Relaxed point defects in Tl2HfS3 (P21/m)

Each is one defect in a periodic cell, named by the atoms that it adds and removes. Nearby atoms may have rearranged, and its site needn't be the most stable one. Unless it was free, the lattice is the bulk crystal's, which may come from another functional.

One S vacancy (Hf8S23Tl16, charge +2), loosely relaxed in r2SCAN+rVV10:
47
Lattice="7.9411 -7.4655 -0.0062 -7.9411 -7.4655 0.0062 -6.532 0 -10.147" pbc="T T T"
S -8.963 -10.389 -10.061
S -8.955 -2.683 -10.054
S -1.089 -6.531 -9.959
S -9.174 -6.534 -9.889
Hf -9.937 -8.682 -8.719
Hf -9.946 -4.382 -8.723
Hf -2.127 -8.331 -8.456
Tl -6.36 -6.521 -8.512
Hf -2.13 -4.737 -8.457
Tl -6.25 -10.245 -8.434
Tl 1.54 -6.534 -8.377
Tl -6.255 -2.835 -8.386
S -3.289 -10.28 -7.325
S -3.28 -2.778 -7.325
S -3.335 -6.535 -7.232
S -8.189 -8.338 -7.059
S -0.165 -8.386 -6.991
S -8.235 -4.726 -7.032
S -0.169 -4.655 -6.997
Tl -5.329 -12.186 -5.086
Tl -5.222 -8.453 -5.133
Tl 2.682 -8.357 -5.078
Tl -5.244 -4.666 -5.13
Tl -1.332 -10.282 -5.034
Tl -1.292 -6.518 -4.967
Tl -1.324 -2.754 -5.042
Tl -9.067 -6.543 -4.87
S 1.526 -10.247 -3.167
S -6.379 -6.552 -3.17
S -6.448 -10.306 -3.149
S 1.514 -6.55 -3.122
S -3.272 -12.143 -2.904
S -3.264 -8.401 -2.877
S 4.701 -8.387 -2.89
S -3.26 -4.662 -2.882
Tl -0.217 -12.149 -1.665
Hf -4.478 -10.307 -1.713
Hf 3.481 -10.227 -1.714
Hf -4.423 -6.534 -1.662
Hf 3.481 -6.535 -1.654
Tl -0.242 -8.389 -1.63
Tl -0.25 -4.704 -1.615
Tl -0.204 -0.908 -1.621
S 2.512 -8.396 -0.165
S 2.514 -4.669 -0.167
S 2.514 -12.113 -0.144
S -5.425 -8.426 -0.134

One S vacancy (Hf8S23Tl16), relaxed in r2SCAN+rVV10:
47
Lattice="7.9411 -7.4655 -0.0062 -7.9411 -7.4655 0.0062 -6.532 0 -10.147" pbc="T T T"
S -8.962 -10.325 -10.041
S -1.098 -6.544 -9.978
S -9.023 -2.743 -10.002
S -9.106 -6.535 -9.939
Hf -9.975 -8.616 -8.654
Hf -9.944 -4.534 -8.624
Tl -6.241 -10.206 -8.456
Tl -6.343 -6.529 -8.46
Hf -2.072 -4.76 -8.461
Hf -2.093 -8.396 -8.44
Tl -6.267 -2.823 -8.439
Tl -5.956 -13.955 -8.309
S -3.276 -10.29 -7.255
S -3.265 -2.799 -7.297
S -3.292 -6.532 -7.219
S -8.153 -8.358 -7.035
S -0.102 -8.38 -7.016
S -8.154 -4.72 -6.98
S -0.106 -4.676 -7.018
Tl -9.985 -6.588 -5.579
Tl -5.221 -12.109 -5.196
Tl -5.305 -8.424 -5.082
Tl 2.703 -8.38 -5.092
Tl -5.298 -4.647 -5.077
Tl -1.265 -10.281 -5.009
Tl -1.227 -6.503 -5.003
Tl -1.251 -2.735 -5.026
S 1.564 -6.518 -3.154
S -6.45 -10.282 -3.08
S 1.51 -10.258 -3.096
S -6.389 -6.529 -3.144
S -3.256 -12.14 -2.877
S -3.266 -8.397 -2.88
S 4.684 -8.427 -2.851
S -3.252 -4.648 -2.848
Hf -4.47 -10.281 -1.687
Hf -4.441 -6.513 -1.674
Tl -0.313 -0.867 -1.724
Tl -0.261 -12.208 -1.638
Hf 3.458 -10.247 -1.631
Tl -0.236 -8.353 -1.645
Hf 3.511 -6.549 -1.645
Tl -0.226 -4.703 -1.611
S 2.493 -12.158 -0.104
S -5.426 -8.404 -0.127
S 2.504 -8.396 -0.117
S 2.538 -4.666 -0.147

One S vacancy (Hf8S23Tl16, charge +1, atomic moments summing to 0.6 μB), loosely relaxed in r2SCAN+rVV10:
47
Lattice="7.9411 -7.4655 -0.0062 -7.9411 -7.4655 0.0062 -6.532 0 -10.147" pbc="T T T"
S -8.962 -10.417 -10.076
S -8.946 -2.655 -10.076
S -1.074 -6.527 -9.982
S -9.239 -6.536 -9.816
Hf -9.943 -8.736 -8.707
Hf -9.944 -4.326 -8.714
Hf -2.127 -8.31 -8.48
Tl -6.38 -6.526 -8.518
Hf -2.133 -4.757 -8.477
Tl -6.233 -10.251 -8.438
Tl 1.516 -6.535 -8.391
Tl -6.233 -2.829 -8.395
S -3.305 -10.276 -7.293
S -3.303 -2.789 -7.286
S -3.364 -6.542 -7.213
S -8.173 -8.358 -7.048
S -0.152 -8.383 -6.998
S -8.207 -4.707 -7.032
S -0.162 -4.662 -6.997
Tl -5.35 -12.184 -5.082
Tl -1.327 -10.271 -5.056
Tl -5.207 -8.453 -5.137
Tl 2.667 -8.35 -5.082
Tl -5.218 -4.671 -5.14
Tl -1.329 -2.768 -5.058
Tl -1.311 -6.525 -5.003
Tl -9.041 -6.54 -4.897
S 1.537 -10.235 -3.165
S -6.366 -6.547 -3.162
S -6.447 -10.313 -3.134
S 1.512 -6.546 -3.103
S -3.27 -12.143 -2.919
S -3.256 -8.403 -2.865
S 4.704 -8.379 -2.907
S -3.248 -4.667 -2.871
Tl -0.227 -12.141 -1.681
Hf -4.468 -10.318 -1.703
Hf 3.496 -10.218 -1.712
Tl -0.255 -8.389 -1.621
Hf -4.415 -6.537 -1.645
Hf 3.494 -6.533 -1.644
Tl -0.267 -4.703 -1.594
Tl -0.212 -0.905 -1.634
S 2.508 -8.393 -0.173
S 2.504 -4.676 -0.171
S 2.521 -12.087 -0.147
S -5.425 -8.448 -0.132
